Relaxed point defects in ScHf4N5 (R-3m)

Each is one defect in a periodic cell, named by the atoms that it adds and removes. Nearby atoms may have rearranged, and its site needn't be the most stable one. Unless it was free, the lattice is the bulk crystal's, which may come from another functional.

Cu in place of one Sc atom (CuHf36N45Sc8), relaxed in r2SCAN:
90
Lattice="4.7945 8.3043 0 -9.589 0 0 0 -1.8454 13.0383" pbc="T T T"
Sc -6.417 0 0
Sc -3.172 0 0
Cu 0 0 0
Sc -4.794 2.766 0.008
Sc -3.21 5.562 0.002
Sc 3.21 5.562 0.002
N -4.794 0.92 1.32
N -6.396 3.693 1.323
N -3.193 3.693 1.323
N 0 3.683 1.32
N -1.606 6.462 1.317
N 1.606 6.462 1.317
N -7.944 0.949 1.372
N -1.645 0.949 1.372
N -4.794 6.403 1.37
Hf 0 1.825 2.568
Hf -6.37 1.856 2.616
Hf -3.219 1.856 2.616
Hf -4.794 4.588 2.616
Hf -1.602 4.61 2.596
Hf 1.602 4.61 2.596
Hf -3.216 7.391 2.565
Hf 0 7.386 2.594
Hf 3.216 7.391 2.565
N -6.403 -0.007 3.898
N -3.186 -0.007 3.898
N 0 0 3.887
N -4.794 2.77 3.921
N -1.588 2.764 3.896
N 1.588 2.764 3.896
N -3.194 5.547 3.897
N 0 5.536 3.894
N 3.194 5.547 3.897
Hf -7.994 0.921 5.207
Hf -4.794 0.927 5.21
Hf -1.595 0.921 5.207
Hf -6.388 3.689 5.216
Hf -3.201 3.689 5.216
Hf 0 3.697 5.206
Hf -4.794 6.464 5.21
Hf -1.593 6.459 5.218
Hf 1.593 6.459 5.218
N -7.989 -0.923 6.519
N -4.794 -0.923 6.519
N -1.6 -0.923 6.519
N -6.395 1.844 6.523
N -3.194 1.844 6.523
N 0 1.844 6.511
N -4.794 4.615 6.527
N -1.601 4.614 6.515
N 1.601 4.614 6.515
Hf -6.388 0 7.821
Hf -3.201 0 7.821
Hf 0 -0.005 7.828
Hf -4.794 2.762 7.832
Hf -1.594 2.77 7.822
Hf 1.594 2.77 7.822
Hf -3.199 5.538 7.832
Hf 0 5.532 7.829
Hf 3.199 5.538 7.832
N -7.989 0.912 9.141
N -4.794 0.923 9.144
N -1.6 0.912 9.141
N -6.383 3.695 9.143
N -3.206 3.695 9.143
N 0 3.689 9.117
N -1.608 6.466 9.141
N 1.608 6.466 9.141
N -4.794 6.458 9.151
Hf -4.794 -0.928 10.444
Hf -6.397 1.849 10.442
Hf -3.192 1.849 10.442
Hf 0 1.871 10.422
Hf -1.575 4.603 10.422
Hf 1.575 4.603 10.422
Hf -8.01 -0.932 10.473
Hf -1.579 -0.932 10.473
Hf -4.794 4.634 10.47
N -6.4 -0.003 11.721
N -3.189 -0.003 11.721
N 0 0.056 11.668
N -4.794 2.775 11.718
N -1.601 2.766 11.715
N 1.601 2.766 11.715
N -3.15 5.509 11.666
N 0 5.539 11.719
N 3.15 5.509 11.666
Sc -8.004 0.897 13.036
Sc -1.585 0.897 13.036
Sc 0 3.693 13.03

Cu in place of one Hf atom (CuHf35N45Sc9), relaxed in r2SCAN:
90
Lattice="4.7945 8.3043 0 -9.589 0 0 0 -1.8454 13.0383" pbc="T T T"
Sc 0 0.001 0.013
Sc -4.794 2.762 0.013
Sc -1.596 2.768 0.011
Sc 1.596 2.768 0.011
Sc -3.192 5.54 0.016
Sc 3.192 5.54 0.016
N -7.919 0.882 1.3
N -4.794 0.926 1.343
N -1.67 0.882 1.3
N -6.398 3.688 1.336
N -3.191 3.688 1.336
N 0 3.774 1.297
N -4.794 6.464 1.332
N -1.601 6.455 1.342
N 1.601 6.455 1.342
Cu 0 1.845 2.04
Hf -6.443 1.844 2.607
Hf -3.146 1.844 2.607
Hf -4.794 4.612 2.623
Hf -1.572 4.568 2.604
Hf 1.572 4.568 2.604
Hf -3.222 7.427 2.609
Hf 0 7.383 2.586
Hf 3.222 7.427 2.609
N -6.391 0 3.903
N -3.198 0 3.903
N -4.794 2.76 3.899
N -3.188 5.54 3.901
N 0 5.537 3.905
N 3.188 5.54 3.901
N 0 -0.06 3.962
N -1.65 2.798 3.962
N 1.65 2.798 3.962
Hf -8.02 0.938 5.176
Hf -4.794 0.931 5.217
Hf -1.569 0.938 5.176
Hf 0 3.657 5.179
Hf -1.605 6.456 5.22
Hf 1.605 6.456 5.22
Hf -6.359 3.709 5.257
Hf -3.23 3.709 5.257
Hf -4.794 6.422 5.258
N -7.993 -0.914 6.516
N -1.596 -0.914 6.516
N -6.403 1.842 6.517
N -3.186 1.842 6.517
N 0 1.846 6.522
N -1.589 4.607 6.515
N 1.589 4.607 6.515
N 0 7.379 6.51
N -4.794 4.615 6.575
Hf -6.389 -0.001 7.831
Hf -3.2 -0.001 7.831
Hf 0 0.001 7.827
Hf -4.794 2.765 7.836
Hf -1.598 2.768 7.827
Hf 1.598 2.768 7.827
Hf -3.193 5.537 7.839
Hf 0 5.537 7.83
Hf 3.193 5.537 7.839
N -7.992 0.923 9.14
N -4.794 0.929 9.147
N -1.597 0.923 9.14
N -6.391 3.688 9.149
N -3.198 3.688 9.149
N 0 3.687 9.133
N -4.794 6.461 9.148
N -1.602 6.459 9.14
N 1.602 6.459 9.14
Hf -7.987 -0.92 10.448
Hf -4.794 -0.923 10.437
Hf -1.602 -0.92 10.448
Hf -6.392 1.842 10.444
Hf -3.197 1.842 10.444
Hf 0 1.846 10.438
Hf -1.593 4.616 10.436
Hf 1.593 4.616 10.436
Hf -4.794 4.613 10.454
N -6.394 0.004 11.722
N -3.195 0.004 11.722
N 0 -0.001 11.718
N -4.794 2.769 11.726
N -1.602 2.768 11.719
N 1.602 2.768 11.719
N -3.2 5.535 11.723
N 0 5.535 11.723
N 3.2 5.535 11.723
Sc 0 3.7 13.02
Sc -1.589 6.455 13.018
Sc 1.589 6.455 13.018

Cu in place of one N atom (CuHf36N44Sc9), relaxed in r2SCAN:
90
Lattice="4.7945 8.3043 0 -9.589 0 0 0 -1.8454 13.0383" pbc="T T T"
Sc 0 -0.001 0.004
Sc -7.989 2.768 0
Sc -4.794 2.768 0
Sc -1.6 2.768 0
Sc -6.392 5.535 0.003
Sc -3.197 5.535 0.003
N -7.997 0.927 1.317
N -4.794 0.927 1.301
N -1.592 0.927 1.317
N -6.39 3.692 1.316
N -3.199 3.692 1.316
N 0 3.686 1.317
N -4.794 6.455 1.323
N -1.602 6.455 1.303
N 1.602 6.455 1.303
Hf -6.386 1.845 2.583
Hf -3.203 1.845 2.583
Hf 0 1.847 2.607
Hf -4.794 4.61 2.594
Hf -1.6 4.616 2.581
Hf 1.6 4.616 2.581
Hf -3.191 7.377 2.58
Hf 0 7.383 2.562
Hf 3.191 7.377 2.58
N -6.367 -0.019 3.862
N -3.222 -0.019 3.862
N 0 -0.025 3.858
N -4.794 2.783 3.904
N -1.618 2.779 3.855
N 1.618 2.779 3.855
N -3.207 5.532 3.897
N 3.207 5.532 3.897
N 0 5.569 3.858
Hf -7.914 0.88 5.142
Hf -1.675 0.88 5.142
Hf 0 3.782 5.146
Hf -4.794 0.917 5.193
Hf -6.41 3.683 5.214
Hf -3.179 3.683 5.214
Hf -4.794 6.473 5.219
Hf -1.595 6.46 5.2
Hf 1.595 6.46 5.2
N -4.794 -0.918 6.531
N -6.346 1.845 6.519
N -3.243 1.845 6.519
Cu 0 1.845 6.519
N -4.794 4.609 6.507
N -1.623 4.652 6.522
N 1.623 4.652 6.522
N -3.172 7.343 6.516
N 3.172 7.343 6.516
Hf -6.41 0.008 7.824
Hf -3.179 0.008 7.824
Hf -4.794 2.774 7.845
Hf -3.2 5.535 7.838
Hf 0 5.522 7.819
Hf 3.2 5.535 7.838
Hf 0 -0.091 7.892
Hf -1.675 2.811 7.896
Hf 1.675 2.811 7.896
N -4.794 0.907 9.135
N -1.588 6.463 9.141
N 1.588 6.463 9.141
N -7.971 0.912 9.183
N -1.618 0.912 9.183
N -6.367 3.71 9.176
N -3.222 3.71 9.176
N 0 3.716 9.181
N -4.794 6.426 9.18
Hf -4.794 -0.919 10.444
Hf 0 1.844 10.431
Hf -7.989 -0.925 10.457
Hf -1.6 -0.925 10.457
Hf -6.386 1.846 10.455
Hf -3.203 1.846 10.455
Hf -4.794 4.612 10.476
Hf -1.603 4.618 10.459
Hf 1.603 4.618 10.459
N -6.39 -0.001 11.722
N -3.199 -0.001 11.722
N 0 0.005 11.721
N -4.794 2.764 11.738
N -1.592 2.764 11.721
N 1.592 2.764 11.721
N -3.193 5.54 11.735
N 0 5.54 11.715
N 3.193 5.54 11.735
Sc -6.392 -1.844 13.036
Sc -3.197 -1.844 13.036
Sc 0 3.691 13.034

Be in place of one Sc atom (BeHf36N45Sc8), relaxed in r2SCAN:
90
Lattice="4.7945 8.3043 0 -9.589 0 0 0 -1.8454 13.0383" pbc="T T T"
Sc -6.416 0 0
Sc -3.173 0 0
Be 0 0 0
Sc -1.586 2.745 -0.001
Sc 1.586 2.745 -0.001
Sc -4.794 2.767 0.003
Sc -3.209 5.559 0.001
Sc 3.209 5.559 0.001
N -8.036 0.897 1.292
N -4.794 0.921 1.317
N -1.553 0.897 1.292
N -6.395 3.692 1.318
N -3.194 3.692 1.318
N 0 3.686 1.319
N -4.794 6.509 1.291
N -1.603 6.461 1.318
N 1.603 6.461 1.318
Hf 0 1.83 2.572
Hf -6.381 1.851 2.599
Hf -3.208 1.851 2.599
Hf -4.794 4.599 2.6
Hf -1.601 4.61 2.591
Hf 1.601 4.61 2.591
Hf -3.211 7.389 2.57
Hf 0 7.384 2.59
Hf 3.211 7.389 2.57
N -6.399 -0.001 3.892
N -3.19 -0.001 3.892
N 0 0 3.889
N -4.794 2.767 3.896
N -1.595 2.762 3.89
N 1.595 2.762 3.89
N -3.198 5.543 3.89
N 0 5.537 3.894
N 3.198 5.543 3.89
Hf -7.994 0.923 5.205
Hf -4.794 0.927 5.203
Hf -1.595 0.923 5.205
Hf -6.391 3.691 5.205
Hf -3.198 3.691 5.205
Hf 0 3.692 5.203
Hf -4.794 6.463 5.208
Hf -1.599 6.46 5.21
Hf 1.599 6.46 5.21
N -7.99 -0.923 6.519
N -4.794 -0.923 6.519
N -1.599 -0.923 6.519
N -6.395 1.846 6.519
N -3.194 1.846 6.519
N 0 1.845 6.518
N -4.794 4.614 6.52
N -1.6 4.613 6.519
N 1.6 4.613 6.519
Hf -6.393 -0.001 7.828
Hf -3.196 -0.001 7.828
Hf 0 -0.004 7.83
Hf -4.794 2.767 7.835
Hf -1.596 2.768 7.833
Hf 1.596 2.768 7.833
Hf -3.2 5.536 7.833
Hf 0 5.532 7.835
Hf 3.2 5.536 7.833
N -7.992 0.916 9.148
N -4.794 0.921 9.145
N -1.597 0.916 9.148
N -6.39 3.697 9.148
N -3.199 3.697 9.148
N 0 3.692 9.142
N -4.794 6.459 9.149
N -1.604 6.46 9.146
N 1.604 6.46 9.146
Hf -4.794 -0.925 10.449
Hf -6.395 1.849 10.447
Hf -3.194 1.849 10.447
Hf 0 1.86 10.438
Hf -1.587 4.608 10.439
Hf 1.587 4.608 10.439
Hf -8.006 -0.93 10.468
Hf -1.583 -0.93 10.468
Hf -4.794 4.629 10.466
N 0 -0.05 11.747
N -6.398 -0.002 11.72
N -3.191 -0.002 11.72
N -4.794 2.773 11.719
N -1.601 2.767 11.72
N 1.601 2.767 11.72
N 0 5.538 11.722
N -3.242 5.562 11.747
N 3.242 5.562 11.747
Sc 0 3.692 13.035

Be in place of one Hf atom (BeHf35N45Sc9), relaxed in r2SCAN:
90
Lattice="4.7945 8.3043 0 -9.589 0 0 0 -1.8454 13.0383" pbc="T T T"
Sc -4.794 2.761 0.019
Sc -3.191 5.54 0.02
Sc 3.191 5.54 0.02
N -4.794 0.927 1.339
N -6.395 3.69 1.333
N -3.194 3.69 1.333
N -4.794 6.461 1.334
N -1.603 6.456 1.338
N 1.603 6.456 1.338
N -8.104 0.987 1.366
N -1.485 0.987 1.366
N 0 3.561 1.365
Be 0 1.844 1.807
Hf -6.441 1.854 2.619
Hf -3.148 1.854 2.619
Hf -4.794 4.61 2.611
Hf -1.581 4.563 2.618
Hf 1.581 4.563 2.618
Hf -3.229 7.422 2.621
Hf 0 7.382 2.579
Hf 3.229 7.422 2.621
N -6.397 0.001 3.902
N -3.192 0.001 3.902
N -4.794 2.766 3.905
N -3.193 5.539 3.904
N 0 5.533 3.902
N 3.193 5.539 3.904
N 0 -0.051 3.953
N -1.642 2.793 3.954
N 1.642 2.793 3.954
Hf -8.022 0.941 5.176
Hf -4.794 0.923 5.21
Hf -1.567 0.941 5.176
Hf 0 3.658 5.176
Hf -1.599 6.459 5.213
Hf 1.599 6.459 5.213
Hf -6.363 3.71 5.255
Hf -3.226 3.71 5.255
Hf -4.794 6.424 5.255
N -7.991 -0.915 6.513
N -4.794 -0.923 6.521
N -1.598 -0.915 6.513
N -6.399 1.843 6.516
N -3.19 1.843 6.516
N 0 1.846 6.522
N -1.592 4.608 6.515
N 1.592 4.608 6.515
N -4.794 4.612 6.571
Hf -6.393 -0.001 7.83
Hf -3.196 -0.001 7.83
Hf 0 -0.001 7.83
Hf -4.794 2.768 7.84
Hf -1.598 2.768 7.827
Hf 1.598 2.768 7.827
Hf -3.196 5.537 7.839
Hf 0 5.535 7.826
Hf 3.196 5.537 7.839
N -7.991 0.925 9.139
N -4.794 0.922 9.144
N -1.598 0.925 9.139
N -6.397 3.69 9.148
N -3.192 3.69 9.148
N 0 3.692 9.138
N -4.794 6.461 9.147
N -1.596 6.458 9.142
N 1.596 6.458 9.142
Hf -7.988 -0.921 10.442
Hf -1.601 -0.921 10.442
Hf -6.39 1.843 10.443
Hf -3.199 1.843 10.443
Hf 0 1.845 10.437
Hf -4.794 -0.922 10.455
Hf -4.794 4.611 10.453
Hf -1.596 4.616 10.451
Hf 1.596 4.616 10.451
N -6.393 -0.002 11.726
N -3.196 -0.002 11.726
N 0 0 11.704
N -4.794 2.77 11.726
N -1.597 2.769 11.725
N 1.597 2.769 11.725
N -3.196 5.537 11.728
N 0 5.535 11.735
N 3.196 5.537 11.728
Sc -7.975 0.932 13.023
Sc -1.614 0.932 13.023
Sc 0 3.694 13.034
Sc -4.794 6.44 13.022
Sc -1.593 6.458 13.033
Sc 1.593 6.458 13.033

Be in place of one N atom (BeHf36N44Sc9), relaxed in r2SCAN:
90
Lattice="4.7945 8.3043 0 -9.589 0 0 0 -1.8454 13.0383" pbc="T T T"
Sc -6.391 0.001 0.002
Sc -3.198 0.001 0.002
Sc -7.987 2.768 0
Sc -4.794 2.768 0
Sc -1.602 2.768 0
Sc -4.794 8.301 0.002
N -7.998 0.928 1.322
N -4.794 0.927 1.303
N -1.591 0.928 1.322
N -6.394 3.69 1.323
N -3.195 3.69 1.323
N 0 3.683 1.319
N -4.794 6.459 1.33
N -1.602 6.455 1.308
N 1.602 6.455 1.308
Hf -6.383 1.839 2.591
Hf -3.206 1.839 2.591
Hf 0 1.846 2.605
Hf -4.794 4.61 2.592
Hf -1.597 4.623 2.591
Hf 1.597 4.623 2.591
Hf -3.185 7.378 2.589
Hf 0 7.384 2.56
Hf 3.185 7.378 2.589
N -6.38 -0.01 3.88
N -3.209 -0.01 3.88
N 0 -0.024 3.86
N -4.794 2.781 3.908
N -1.617 2.779 3.859
N 1.617 2.779 3.859
N -3.206 5.533 3.902
N 3.206 5.533 3.902
N 0 5.553 3.876
Hf -7.976 0.916 5.197
Hf -4.794 0.91 5.192
Hf -1.613 0.916 5.197
Hf -6.406 3.685 5.215
Hf -3.183 3.685 5.215
Hf 0 3.71 5.2
Hf -4.794 6.469 5.219
Hf -1.588 6.464 5.196
Hf 1.588 6.464 5.196
N -4.794 -0.919 6.53
N -6.343 1.845 6.519
N -3.246 1.845 6.519
Be 0 1.845 6.519
N -4.794 4.61 6.508
N -1.623 4.653 6.521
N 1.623 4.653 6.521
N -3.172 7.342 6.517
N 3.172 7.342 6.517
Hf -6.406 0.005 7.823
Hf -3.183 0.005 7.823
Hf 0 -0.02 7.838
Hf -4.794 2.781 7.847
Hf -1.613 2.774 7.841
Hf 1.613 2.774 7.841
Hf -3.207 5.532 7.842
Hf 0 5.526 7.82
Hf 3.207 5.532 7.842
N -4.794 0.91 9.13
N -1.589 6.462 9.136
N 1.589 6.462 9.136
N -7.972 0.912 9.179
N -1.617 0.912 9.179
N -6.38 3.701 9.158
N -3.209 3.701 9.158
N 0 3.715 9.178
N -4.794 6.442 9.163
Hf -7.992 -0.932 10.447
Hf -4.794 -0.92 10.446
Hf -1.597 -0.932 10.447
Hf 0 1.845 10.434
Hf -6.383 1.852 10.448
Hf -3.206 1.852 10.448
Hf -1.61 4.617 10.449
Hf 1.61 4.617 10.449
Hf -4.794 4.611 10.478
N -6.394 0.001 11.715
N -3.195 0.001 11.715
N 0 0.008 11.719
N -4.794 2.763 11.735
N -1.591 2.763 11.716
N 1.591 2.763 11.716
N -3.193 5.54 11.73
N 0 5.536 11.708
N 3.193 5.54 11.73
Sc -6.391 3.69 13.037
Sc -3.198 3.69 13.037
Sc 0 3.694 13.036

Ca in place of one Sc atom (CaHf36N45Sc8), relaxed in r2SCAN:
90
Lattice="4.7945 8.3043 0 -9.589 0 0 0 -1.8454 13.0383" pbc="T T T"
Sc -6.385 0 0
Sc -3.204 0 0
Ca 0 0 0
Sc -4.794 2.767 0.002
Sc -1.602 2.773 -0.001
Sc 1.602 2.773 -0.001
Sc -3.193 5.532 0.001
Sc 3.193 5.532 0.001
N -4.794 0.922 1.324
N -6.394 3.692 1.326
N -3.195 3.692 1.326
N 0 3.69 1.325
N -1.599 6.459 1.323
N 1.599 6.459 1.323
N -7.941 0.951 1.38
N -1.648 0.951 1.38
N -4.794 6.401 1.379
Hf 0 1.849 2.608
Hf -6.38 1.852 2.612
Hf -3.209 1.852 2.612
Hf -4.794 4.599 2.612
Hf -1.598 4.612 2.601
Hf 1.598 4.612 2.601
Hf -3.194 7.379 2.607
Hf 0 7.381 2.599
Hf 3.194 7.379 2.607
N -6.394 -0.001 3.906
N -3.195 -0.001 3.906
N 0 0 3.903
N -4.794 2.769 3.926
N -1.598 2.767 3.905
N 1.598 2.767 3.905
N -3.196 5.537 3.906
N 0 5.537 3.902
N 3.196 5.537 3.906
Hf -7.993 0.923 5.214
Hf -4.794 0.922 5.216
Hf -1.596 0.923 5.214
Hf -6.394 3.692 5.217
Hf -3.195 3.692 5.217
Hf 0 3.694 5.211
Hf -4.794 6.462 5.217
Hf -1.596 6.458 5.217
Hf 1.596 6.458 5.217
N -7.988 -0.923 6.519
N -4.794 -0.923 6.519
N -1.601 -0.923 6.519
N -6.392 1.845 6.52
N -3.197 1.845 6.52
N 0 1.847 6.517
N -4.794 4.612 6.521
N -1.597 4.614 6.518
N 1.597 4.614 6.518
Hf -6.39 0 7.822
Hf -3.199 0 7.822
Hf 0 -0.003 7.821
Hf -4.794 2.764 7.827
Hf -1.599 2.767 7.821
Hf 1.599 2.767 7.821
Hf -3.198 5.536 7.824
Hf 0 5.537 7.823
Hf 3.198 5.536 7.824
N -7.991 0.922 9.133
N -4.794 0.922 9.136
N -1.598 0.922 9.133
N -6.393 3.692 9.133
N -3.196 3.692 9.133
N 0 3.69 9.112
N -4.794 6.459 9.135
N -1.6 6.46 9.132
N 1.6 6.46 9.132
Hf -7.988 -0.92 10.432
Hf -4.794 -0.922 10.439
Hf -1.601 -0.92 10.432
Hf -6.392 1.847 10.437
Hf -3.197 1.847 10.437
Hf 0 1.86 10.426
Hf -4.794 4.61 10.43
Hf -1.586 4.607 10.426
Hf 1.586 4.607 10.426
N -6.394 0 11.715
N -3.195 0 11.715
N 0 0.058 11.659
N -4.794 2.769 11.714
N -1.599 2.767 11.712
N 1.599 2.767 11.712
N -3.147 5.508 11.659
N 0 5.537 11.714
N 3.147 5.508 11.659
Sc 0 3.692 13.036

Ca in place of one Hf atom (CaHf35N45Sc9), relaxed in r2SCAN:
90
Lattice="4.7945 8.3043 0 -9.589 0 0 0 -1.8454 13.0383" pbc="T T T"
Sc -6.392 0.001 0.002
Sc -3.197 0.001 0.002
Sc 0 0.002 0.002
Sc -4.794 2.768 0.007
Sc -1.598 2.767 0.001
Sc 1.598 2.767 0.001
Sc -3.196 5.537 0.009
Sc 3.196 5.537 0.009
N -7.991 0.921 1.322
N -4.794 0.923 1.321
N -1.598 0.921 1.322
N -6.391 3.688 1.325
N -3.198 3.688 1.325
N 0 3.688 1.317
N -4.794 6.462 1.328
N -1.598 6.462 1.319
N 1.598 6.462 1.319
Hf -6.394 1.846 2.601
Hf -3.195 1.846 2.601
Hf 0 1.846 2.596
Hf -4.794 4.614 2.604
Hf -1.599 4.612 2.592
Hf 1.599 4.612 2.592
Hf -3.196 7.381 2.597
Hf 0 7.381 2.592
Hf 3.196 7.381 2.597
N -6.393 -0.001 3.9
N -3.196 -0.001 3.9
N 0 0 3.899
N -4.794 2.767 3.901
N -1.597 2.768 3.9
N 1.597 2.768 3.9
N -3.195 5.537 3.9
N 0 5.536 3.862
N 3.195 5.537 3.9
Hf -7.993 0.923 5.214
Hf -4.794 0.924 5.212
Hf -1.596 0.923 5.214
Hf -6.392 3.691 5.211
Hf -3.197 3.691 5.211
Hf 0 3.711 5.185
Hf -4.794 6.461 5.212
Hf -1.581 6.45 5.187
Hf 1.581 6.45 5.187
N -6.39 1.847 6.52
N -3.199 1.847 6.52
N 0 1.908 6.477
N -4.794 4.611 6.52
N -1.596 4.614 6.517
N 1.596 4.614 6.517
N -3.143 7.351 6.477
N 0 7.379 6.517
N 3.143 7.351 6.477
Hf -6.396 -0.002 7.824
Hf -3.193 -0.002 7.824
Ca 0 -0.001 7.821
Hf -4.794 2.766 7.836
Hf -1.596 2.764 7.824
Hf 1.596 2.764 7.824
Hf -3.198 5.539 7.825
Hf 0 5.537 7.82
Hf 3.198 5.539 7.825
N -4.794 0.924 9.141
N -6.393 3.691 9.141
N -3.196 3.691 9.141
N 0 3.695 9.137
N -1.595 6.457 9.137
N 1.595 6.457 9.137
N -7.94 0.952 9.18
N -1.649 0.952 9.18
N -4.794 6.4 9.18
Hf -7.992 -0.922 10.439
Hf -4.794 -0.919 10.44
Hf -1.597 -0.922 10.439
Hf 0 1.845 10.439
Hf -1.601 4.612 10.441
Hf 1.601 4.612 10.441
Hf -6.376 1.855 10.464
Hf -3.213 1.855 10.464
Hf -4.794 4.595 10.464
N -6.394 -0.001 11.717
N -3.195 -0.001 11.717
N 0 0 11.717
N -1.596 2.768 11.716
N 1.596 2.768 11.716
N -3.196 5.538 11.717
N 0 5.536 11.714
N 3.196 5.538 11.717
N -4.794 2.768 11.754
Sc 0 3.692 13.036

Ca in place of one N atom (CaHf36N44Sc9), relaxed in r2SCAN:
90
Lattice="4.7945 8.3043 0 -9.589 0 0 0 -1.8454 13.0383" pbc="T T T"
N -7.994 0.921 1.323
N -4.794 0.915 1.304
N -1.595 0.921 1.323
N 0 3.694 1.322
N -1.594 6.459 1.315
N 1.594 6.459 1.315
N -6.332 3.729 1.354
N -3.257 3.729 1.354
N -4.794 6.39 1.364
Hf -6.377 1.834 2.605
Hf -3.212 1.834 2.605
Hf -4.794 4.606 2.619
Hf -1.592 4.622 2.609
Hf 1.592 4.622 2.609
Hf -3.179 7.387 2.604
Hf 0 7.389 2.577
Hf 3.179 7.387 2.604
Hf 0 1.843 2.698
N -6.396 -0.006 3.896
N -3.193 -0.006 3.896
N 0 -0.019 3.902
N -4.794 2.767 3.916
N -1.607 2.773 3.898
N 1.607 2.773 3.898
N -3.192 5.546 3.907
N 0 5.543 3.88
N 3.192 5.546 3.907
Hf -7.99 0.926 5.21
Hf -4.794 0.919 5.186
Hf -1.599 0.926 5.21
Hf -6.401 3.69 5.198
Hf -3.188 3.69 5.198
Hf 0 3.704 5.211
Hf -4.794 6.464 5.207
Hf -1.588 6.454 5.199
Hf 1.588 6.454 5.199
N -7.992 -0.92 6.504
N -4.794 -0.912 6.512
N -1.597 -0.92 6.504
N -6.381 1.846 6.51
N -3.208 1.846 6.51
N 0 1.837 6.515
N -4.794 4.607 6.509
N -1.609 4.613 6.518
N 1.609 4.613 6.518
Hf -6.405 -0.004 7.806
Hf -3.184 -0.004 7.806
Hf 0 -0.005 7.849
Hf -4.794 2.769 7.815
Hf -1.592 2.76 7.804
Hf 1.592 2.76 7.804
Hf -3.2 5.547 7.806
Hf 0 5.534 7.785
Hf 3.2 5.547 7.806
N -7.97 0.939 9.098
N -4.794 0.918 9.101
N -1.619 0.939 9.098
N -6.401 3.692 9.101
N -3.188 3.692 9.101
N 0 3.703 9.105
N -4.794 6.431 9.099
N -1.583 6.45 9.106
N 1.583 6.45 9.106
Hf -7.981 -0.927 10.396
Hf -4.794 -0.91 10.426
Hf -1.608 -0.927 10.396
Hf -6.392 1.844 10.408
Hf -3.197 1.844 10.408
Hf 0 1.854 10.401
Hf -4.794 4.612 10.403
Hf -1.611 4.609 10.429
Hf 1.611 4.609 10.429
N -6.326 0.001 11.681
N -3.263 0.001 11.681
N -4.794 2.768 11.668
N -1.63 2.824 11.681
N 1.63 2.824 11.681
N -3.164 5.48 11.682
N 0 5.535 11.69
N 3.164 5.48 11.682
Ca 0 -0.001 12.885
Sc -6.422 -1.826 13.014
Sc -3.167 -1.826 13.014
Sc -4.794 0.917 13.017
Sc -7.663 1.11 13.022
Sc -1.926 1.11 13.022
Sc -3.192 3.693 13.014
Sc 0 3.663 13.015
Sc 3.192 3.693 13.014
Sc -4.794 6.078 13.02

W in place of one Sc atom (Hf36N45Sc8W), relaxed in r2SCAN:
90
Lattice="4.7945 8.3043 0 -9.589 0 0 0 -1.8454 13.0383" pbc="T T T"
Sc -6.406 0 0
Sc -3.183 0 0
W 0 0 0
Sc -4.794 2.768 -0.001
Sc 0 5.536 0.001
Sc -3.208 5.556 0.003
Sc 3.208 5.556 0.003
N -7.97 0.934 1.317
N -4.794 0.921 1.313
N -1.619 0.934 1.317
N -6.395 3.693 1.317
N -3.194 3.693 1.317
N 0 3.686 1.317
N -4.794 6.429 1.315
N -1.605 6.462 1.318
N 1.605 6.462 1.318
Hf -6.392 1.843 2.593
Hf -3.197 1.843 2.593
Hf 0 1.834 2.566
Hf -4.794 4.613 2.596
Hf -1.603 4.608 2.602
Hf 1.603 4.608 2.602
Hf -3.215 7.389 2.561
Hf 0 7.387 2.6
Hf 3.215 7.389 2.561
N -6.403 -0.01 3.894
N -3.185 -0.01 3.894
N 0 0.001 3.886
N -4.794 2.766 3.877
N -1.582 2.764 3.898
N 1.582 2.764 3.898
N 0 5.532 3.897
N -3.192 5.553 3.892
N 3.192 5.553 3.892
Hf -7.988 0.92 5.204
Hf -4.794 0.929 5.203
Hf -1.601 0.92 5.204
Hf -6.384 3.689 5.203
Hf -3.205 3.689 5.203
Hf 0 3.698 5.215
Hf -4.794 6.452 5.207
Hf -1.591 6.46 5.215
Hf 1.591 6.46 5.215
N -7.993 -0.923 6.519
N -4.794 -0.923 6.519
N -1.596 -0.923 6.519
N -6.399 1.849 6.525
N -3.19 1.849 6.525
N 0 1.847 6.506
N -4.794 4.612 6.532
N -1.604 4.61 6.513
N 1.604 4.61 6.513
Hf -6.385 -0.001 7.823
Hf -3.204 -0.001 7.823
Hf 0 0.006 7.831
Hf -4.794 2.761 7.823
Hf -1.59 2.77 7.836
Hf 1.59 2.77 7.836
Hf -3.193 5.539 7.834
Hf 0 5.53 7.835
Hf 3.193 5.539 7.834
N -7.986 0.906 9.146
N -4.794 0.927 9.142
N -1.603 0.906 9.146
N -6.376 3.695 9.141
N -3.213 3.695 9.141
N -1.609 6.469 9.144
N 1.609 6.469 9.144
N 0 3.693 9.162
N -4.794 6.458 9.152
Hf -4.794 -0.928 10.438
Hf 0 1.846 10.442
Hf -6.398 1.85 10.436
Hf -3.191 1.85 10.436
Hf -1.597 4.616 10.445
Hf 1.597 4.616 10.445
Hf -8.009 -0.93 10.477
Hf -1.58 -0.93 10.477
Hf -4.794 4.625 10.473
N -6.4 -0.003 11.72
N -3.189 -0.003 11.72
N 0 0.03 11.724
N -4.794 2.773 11.721
N -1.6 2.766 11.721
N 1.6 2.766 11.721
N -3.176 5.525 11.722
N 0 5.538 11.726
N 3.176 5.525 11.722
Sc -1.586 0.902 13.035
Sc 1.586 0.902 13.035
